Relaxed structures: amorphous Al52Zr20Si19Mg9 oxide

A learned potential made each cell by melting and quenching, and DFT then relaxed it at 0 K.

A cell of the glass, with its volume free (Al20Mg3O63Si7Zr8), relaxed in r2SCAN+rVV10:
101
Lattice="10.5954 0 0 0 10.5954 0 0 0 10.5954" pbc="T T T"
O 2.565 1.112 0.071
Al 4.417 5.367 0.055
O 5.263 6.895 0.148
O 8.553 2.881 0.175
O 7.243 0.646 0.263
Zr 1.517 9.608 0.412
O 1.674 3.753 0.488
O 8.724 7.728 0.544
O 0.137 1.772 0.878
Si 1.713 2.197 0.931
Si 4.403 8.071 0.871
Si 0.654 4.902 1.134
O 5.831 2.328 1.327
O 5.483 9.158 1.383
O 4.136 4.799 1.73
O 10.546 9.741 1.7
O 1.546 5.999 1.826
Al 6.84 0.878 2.042
Al 9.543 2.657 1.971
O 10.084 4.301 2.038
Al 9.22 8.629 2.058
O 7.755 9.636 2.116
O 3.649 7.448 2.189
O 2.439 9.772 2.317
O 2.328 1.996 2.401
Al 5.387 3.66 2.369
O 6.811 4.61 2.645
O 8.135 1.856 2.748
Al 2.985 5.83 2.832
O 6.746 7.284 2.995
O 9.696 7.494 3.213
Al 6.259 8.976 3.189
O 5.899 0.235 3.414
O 10.463 1.997 3.407
Zr 1.064 0.25 3.516
Si 6.701 5.852 3.647
Al 2.985 8.55 3.584
Al 2.933 2.722 3.859
O 4.712 3.044 3.875
O 2.598 4.455 4.059
Al 9.005 1.465 4.292
O 4.661 8.675 4.319
Al 9.478 6.407 4.448
O 2.648 6.875 4.386
O 9.753 10.38 4.364
O 5.297 5.676 4.5
O 1.854 9.415 4.721
O 10.593 5.101 4.845
O 7.888 5.677 4.846
O 2.139 1.535 4.89
O 7.224 9.193 4.916
Al 6.282 0.127 5.129
Al 4.711 4.165 5.335
O 7.594 1.243 5.452
Al 1.956 5.488 5.47
Al 8.886 9.32 5.457
O 9.529 2.511 5.753
O 9.531 7.62 5.847
Zr 4.586 7.359 5.915
Si 10.34 3.901 5.952
O 3.846 2.944 6.307
O 1.28 3.657 6.355
O 3.616 5.441 6.367
O 5.333 0.037 6.583
Al 2.304 2.159 6.567
Mg 2.241 9.538 6.579
O 5.933 4.191 6.718
O 1.132 6.328 6.869
O 9.166 10.335 6.936
Al 8.52 1.438 7.021
Zr 7.385 5.432 7.042
O 6.244 6.982 7.007
O 9.44 4.604 7.133
Si 10.519 7.317 7.153
O 3.419 8.159 7.241
O 2.388 0.622 7.459
O 0.611 8.755 7.485
Si 5.782 0.304 8.099
Zr 3.961 4.18 8.06
O 7.068 1.392 8.163
Al 10.154 9.881 8.341
O 9.558 2.06 8.411
O 9.456 6.962 8.354
O 2.536 2.9 8.495
O 7.581 4.385 8.889
Mg 2.591 7.45 8.909
O 6.088 9.548 8.927
Al 2.977 1.269 8.978
O 4.766 1.262 8.986
Zr 9.448 3.899 9.17
O 3.287 5.669 9.304
O 0.633 0.045 9.477
O 8.864 9.74 9.506
O 5.152 3.985 9.791
Zr 6.607 2.533 10.016
Al 9.947 7.114 10.057
O 0.892 7.909 10.059
Mg 9.444 0.933 10.234
O 10.427 5.401 10.345
O 3.325 8.676 10.398
Zr 7.223 9.184 10.542

A cell of the glass, with its volume free (Al20Mg4O62Si7Zr7), relaxed in r2SCAN+rVV10:
100
Lattice="10.6281 0 0 0 10.6281 0 0 0 10.6281" pbc="T T T"
Mg 7.564 2.729 0.096
O 0.451 4.372 0.089
O 7.238 7.326 0.227
O 3.171 4.088 0.267
Si 4.75 4.27 0.301
O 2.199 6.823 0.299
Al 3.372 8.115 0.354
Al 9.175 0.111 0.534
O 2.141 9.328 0.738
O 10.509 1.242 0.862
O 6.348 9.646 1.094
Zr 8.451 5.913 1.327
Al 6.079 7.929 1.428
Zr 2.47 0.495 1.531
O 8.349 3.948 1.672
O 5.293 4.77 1.722
O 4.342 7.714 1.823
O 6.714 1.942 2.084
Al 6.983 0.265 2.161
O 1.531 2.37 2.186
O 8.766 0.152 2.281
O 4.029 0.418 2.63
O 9.942 6.242 2.568
O 7.173 7.232 2.711
Al 7.566 3.116 3.001
Zr 10.369 1.307 3.102
O 1.514 4.997 3.082
O 1.139 10.439 3.159
Al 3.404 7.438 3.299
Si 1.905 3.451 3.395
Al 4.804 4.485 3.377
Si 0.587 6.256 3.546
O 1.599 7.581 3.458
O 3.475 3.378 3.705
O 6.462 10.052 3.662
O 9.616 8.556 3.869
O 8.908 2.538 4.017
O 6.421 4.032 3.976
O 4.136 6.023 4.021
Al 4.727 10.268 3.967
Zr 7.743 8.45 4.254
O 3.936 8.725 4.348
Al 0.546 9.197 4.339
O 0.731 2.868 4.412
O 10.095 0.221 4.966
O 0.113 6.206 5.107
Al 9.905 3.186 5.509
O 6.032 7.879 5.532
O 4.676 10.383 5.744
O 8.683 4.509 5.791
Al 3.936 5.918 5.791
O 6.143 1.91 6.012
Zr 6.708 3.728 6.024
O 8.367 7.533 6.029
Si 4.656 8.68 6.032
O 1.057 8.811 6.003
O 2.362 5.3 6.1
Al 9.313 6.094 6.128
O 5.083 4.752 6.225
O 7.747 10.24 6.222
Si 9.164 0.391 6.278
O 8.928 1.981 6.62
O 3.636 7.513 6.589
Al 6.085 0.308 6.708
O 0.379 3.238 6.957
Zr 1.353 6.761 7.171
Al 7.011 7.894 7.185
Mg 2.194 3.862 7.375
O 5.629 9.122 7.475
Al 1.077 9.704 7.527
O 10.223 0.178 7.583
O 10.109 6.096 7.662
O 2.399 0.143 7.865
O 6.912 6.266 7.865
Al 10.233 2.064 8.014
O 3.539 2.549 8.195
O 6.471 3.69 8.169
O 5.777 0.855 8.409
O 1.898 5.39 8.615
O 1.138 8.303 8.573
Al 5.251 2.497 8.698
O 7.745 8.745 8.659
Si 2.634 1.336 8.897
Si 6.597 5.168 8.971
O 1.141 2.006 9.149
Mg 9.772 4.989 9.272
O 9.415 2.781 9.422
Zr 6.2 9.846 9.589
O 5.202 5.388 9.784
Al 8.631 7.986 9.948
O 7.83 4.857 9.986
O 4.702 8.64 10.013
O 3.248 1.017 10.343
O 7.724 0.683 10.376
O 5.516 2.909 10.4
Al 1.962 5.207 10.361
O 9.708 6.676 10.409
Al 0.203 2.686 10.534
Mg 0.706 8.1 10.524
O 9.695 9.215 10.6

A cell of the glass, with its volume free (Al20Mg4O64Si7Zr8), relaxed in r2SCAN+rVV10:
103
Lattice="10.6983 0 0 0 10.6983 0 0 0 10.6983" pbc="T T T"
O 8.808 2.456 0.015
O 4.467 4.205 0.116
Al 8.342 0.701 0.343
O 8.864 7.759 0.379
O 1.393 1.501 0.494
Al 9.843 6.197 0.632
Mg 4.604 6.068 0.744
O 4.983 1.661 0.764
O 6.511 6.549 0.757
Zr 1.897 7.666 0.823
Si 1.481 3.07 0.887
O 4.336 9.597 1.134
O 9.769 10.494 1.075
Al 8.781 3.386 1.541
Al 5.597 0.197 1.604
Al 5.142 3.307 1.644
O 6.919 3.664 1.61
O 7.323 0.426 1.739
O 0.144 3.506 1.677
O 8.859 5.169 1.693
O 0.324 6.703 1.943
Zr 0.849 0.073 2.029
O 3.266 6.813 1.995
O 2.57 3.373 2.064
O 1.786 9.005 2.262
O 5.002 5.072 2.54
Zr 7.054 5.543 2.608
Al 3.51 9.607 2.749
O 2.695 0.473 2.941
O 8.901 2.46 3.08
Mg 8.61 0.434 3.292
O 5.107 2.545 3.278
Al 1.221 3.866 3.272
O 5.239 10.332 3.292
Al 10.352 6.53 3.616
O 8.597 6.775 3.696
O 10.522 0.237 3.769
Zr 4.015 6.48 3.837
Mg 3.355 2.017 3.919
O 10.512 4.784 3.924
O 6.001 6.921 3.97
Al 6.552 2.698 4.226
O 7.496 4.249 4.216
O 2.404 4.967 4.183
O 3.594 8.51 4.172
O 7.616 9.328 4.228
O 1.373 2.413 4.263
Al 9.182 3.709 4.309
Si 6.307 10.264 4.53
O 7.066 1.006 4.58
Al 7.461 7.635 4.669
O 0.404 7.451 4.886
Al 0.914 0.876 5.034
O 1.756 10.093 5.503
O 4.044 0.777 5.628
Al 3.588 9.735 5.616
Si 2.652 4.618 5.777
O 5.542 9.431 5.752
O 6.081 2.983 5.906
O 9.498 3.235 5.921
O 3.461 3.261 5.889
O 3.624 5.946 6.027
O 7.322 7.328 6.431
Al 4.607 2.148 6.523
Zr 1.005 8.406 6.462
O 1.244 4.34 6.63
O 0.675 1.532 6.662
Si 0.131 3.022 6.784
O 3.096 8.598 6.875
Al 6.427 8.722 7.194
Al 6.898 3.074 7.417
O 9.77 6.139 7.404
O 7.341 10.162 7.465
Al 8.068 6.202 7.688
O 1.635 6.909 7.824
O 10.495 9.045 7.932
O 8.185 2.029 8.036
Zr 3.632 6.96 7.955
O 5.455 2.238 8.102
O 7.639 4.487 8.136
O 10.484 3.385 8.343
O 5.219 8.189 8.327
Si 7.767 0.524 8.541
O 3.45 4.937 8.512
Zr 0.424 5.457 8.578
O 7.581 7.213 8.987
Al 8.926 3.479 9.222
O 3.341 2.27 9.374
O 4.17 10.533 9.369
O 9.001 10.687 9.456
Al 5.016 1.385 9.654
Si 3.348 3.854 9.687
Mg 2.397 0.512 9.822
O 6.773 0.825 9.805
Zr 10.208 9.061 9.849
O 9.603 5.007 9.973
O 3.619 7.473 10.137
Al 4.743 9.006 10.061
O 0.423 7.003 10.151
O 1.802 4.104 10.315
Si 7.311 7.619 10.524
O 1.356 9.553 10.461
O 6.466 8.978 10.551

A cell of the glass, with its volume free (Al20Mg3O63Si7Zr8), relaxed in r2SCAN+rVV10:
101
Lattice="10.6502 0 0 0 10.6502 0 0 0 10.6502" pbc="T T T"
O 10.531 7.167 0.103
Zr 7.378 1.303 0.494
O 0.774 4.701 0.469
O 3.542 9.357 0.482
O 0.355 9.636 0.547
O 8.185 3.202 0.635
O 5.428 1.384 0.877
O 7.51 8.35 0.956
Si 10.232 0.331 1.051
O 3.143 4.375 1.097
O 2.537 6.859 1.156
O 2.855 1.737 1.262
O 7.825 5.623 1.278
O 8.679 10.604 1.481
Zr 4.527 3.068 1.604
O 4.994 7.083 1.563
Zr 0.892 8.015 1.75
Al 6.723 6.916 1.755
Al 1.732 4.972 2.068
O 0.343 0.959 2.287
Mg 7.793 3.971 2.534
O 5.77 4.47 2.479
Al 8.3 9.042 2.5
Al 1.861 1.7 2.679
O 0.488 6.194 2.684
Al 3.619 7.127 2.719
O 7.315 2.057 2.846
O 1.27 3.368 2.933
O 10.06 8.716 2.906
O 7.452 7.497 3.226
O 2.422 8.448 3.194
O 2.925 5.556 3.475
O 3.923 2.884 3.613
O 9.269 4.372 3.708
O 2.65 0.63 3.869
O 8.229 9.879 4.049
Al 10.124 5.898 4.076
Al 0.066 3.49 4.188
Zr 5.021 4.732 4.319
O 4.607 7.098 4.277
Si 6.884 1.781 4.366
Al 2.354 9.636 4.485
O 5.816 0.526 4.598
Al 9.745 9.061 4.723
O 9.407 7.239 4.887
O 6.015 3.033 4.956
O 6.791 5.506 5.043
Al 7.548 7.151 5.009
O 0.659 4.928 5.056
Zr 4.127 1.529 5.242
O 10.591 2.121 5.225
Al 2.254 5.633 5.196
O 0.683 9.858 5.172
O 6.406 8.54 5.419
O 8.013 1.349 5.479
Si 4.843 8.086 5.571
O 3.762 9.346 5.599
Al 7.352 10.123 5.645
O 3.627 4.784 5.976
Al 0.771 0.782 6.054
O 2.009 7.001 6.188
O 8.856 9.303 6.304
O 2.463 0.845 6.442
Al 9.207 2.208 6.465
Al 7.41 4.972 6.693
O 8.577 3.728 6.864
O 7.932 6.662 6.877
O 4.79 7.24 6.915
O 4.958 1.857 7.059
O 6.7 10.481 7.236
Al 4.436 5.637 7.366
O 10.317 1.137 7.459
O 5.848 4.568 7.492
Al 8.902 7.992 7.459
Mg 2.996 9.999 7.745
Al 1.483 7.197 7.817
O 10.605 8.022 7.889
Si 5.811 0.842 8.042
O 2.629 8.227 8.713
O 4.585 0.025 8.766
O 1.292 2.974 8.907
Al 5.656 3.471 8.903
O 1.05 5.76 8.851
Al 0.532 1.442 9.017
O 6.606 1.958 9.014
O 3.713 5.671 8.965
O 8.406 8.43 9.114
O 1.895 0.327 9.234
Mg 10.297 8.755 9.635
O 9.151 5.151 9.675
O 5.796 7.926 9.688
O 4.162 2.986 9.767
Zr 2.459 4.22 9.774
O 6.452 4.59 9.983
Si 7.12 8.766 10.04
O 6.961 10.352 10.049
Si 10.627 5.691 10.096
O 9.995 1.183 10.325
Zr 3.907 7.583 10.253
Zr 3.534 0.513 10.445
Si 7.907 4.667 10.612

A cell of the glass, with its volume free (Al20Mg4O64Si8Zr7), relaxed in r2SCAN+rVV10:
103
Lattice="10.5428 0 0 0 10.5428 0 0 0 10.5428" pbc="T T T"
O 4.643 4.553 0.037
O 1.896 0.082 0.09
O 1.599 5.25 0.144
Al 7.102 6.182 0.172
O 4.437 9.39 0.354
O 1.161 2.571 0.498
O 7.265 4.335 0.535
Al 3.356 5.678 0.533
O 8.813 6.406 0.716
O 6.738 0.48 0.935
Al 8.949 3.816 0.936
O 8.648 2.072 1.032
Al 6.228 9.3 1.098
Si 1.291 4.044 1.242
Si 1.373 1.062 1.27
O 3.698 6.969 1.695
O 6.427 6.305 1.833
Al 3.627 8.74 1.782
O 0.089 0.3 1.864
O 5.61 2.737 1.898
O 2.681 4.202 2.022
O 10.42 4.307 2.016
O 10.502 7.887 2.048
Al 6.355 4.478 2.137
Al 7.266 1.772 2.167
Al 8.857 7.45 2.176
O 7.75 8.85 2.272
O 2.298 1.556 2.509
O 5.241 8.796 2.63
Al 0.58 9.341 2.679
O 2.341 9.359 2.699
O 7.703 3.519 2.894
Al 5.083 6.893 2.981
Zr 3.873 2.761 3.13
O 4.929 4.979 3.139
O 8.84 6.396 3.681
O 7.223 1.011 3.77
O 4.294 0.918 3.893
Mg 10.295 4.987 3.892
Zr 6.923 9.516 4.049
Mg 2.407 0.186 4.201
O 6.469 7.429 4.324
O 0.439 9.764 4.401
O 9.649 3.255 4.627
O 3.986 6.919 4.599
O 5.489 2.996 4.68
Si 7.648 6.442 4.781
O 3.121 3.73 4.879
O 6.895 5.013 4.882
Zr 7.581 3.005 4.968
O 8.553 9.099 5.088
Zr 4.649 4.976 5.173
O 1.399 1.861 5.281
Al 5.252 1.261 5.368
O 0.726 5.707 5.352
Si 9.903 9.892 5.599
O 9.486 0.931 5.746
Si 10.424 2.253 5.65
O 2.889 9.672 5.828
O 5.715 9.965 5.772
Al 3.442 8.007 5.888
O 6.742 1.654 6.335
O 8.083 6.62 6.348
O 3.898 1.616 6.414
Al 2.554 2.748 6.379
Si 1.384 5.613 6.79
O 7.713 3.902 7.027
O 5.282 5.488 7.013
O 2.333 7.006 6.958
Mg 9.726 7.405 7.041
O 10.362 9.255 7.022
O 10.362 3.034 7.054
Al 3.072 0.237 7.243
O 2.259 4.307 7.262
Al 7.077 5.512 7.345
O 4.587 8.13 7.266
Si 5.556 9.431 7.344
Al 6.805 2.604 7.775
O 1.995 1.606 7.898
O 0.201 5.874 7.889
O 7.017 9.108 7.961
O 4.741 0.001 8.223
O 5.385 3.425 8.463
O 2.558 9.554 8.526
Al 2.707 7.741 8.608
Zr 0.523 2.722 8.848
Al 4.917 5.198 8.833
O 8.889 7.419 8.827
O 6.629 5.865 9.026
Mg 0.5 9.814 9.134
O 7.237 1.783 9.235
Si 7.87 8.605 9.246
O 10.047 1.183 9.312
O 3.657 6.446 9.38
O 1.156 7.785 9.56
Al 3.538 10.481 9.836
Zr 10.403 6.312 9.894
O 8.785 9.745 9.902
O 9.874 4.187 9.951
Al 8.463 0.922 10.215
O 3.977 1.565 10.298
Zr 5.549 2.571 10.335
O 6.823 8.085 10.41
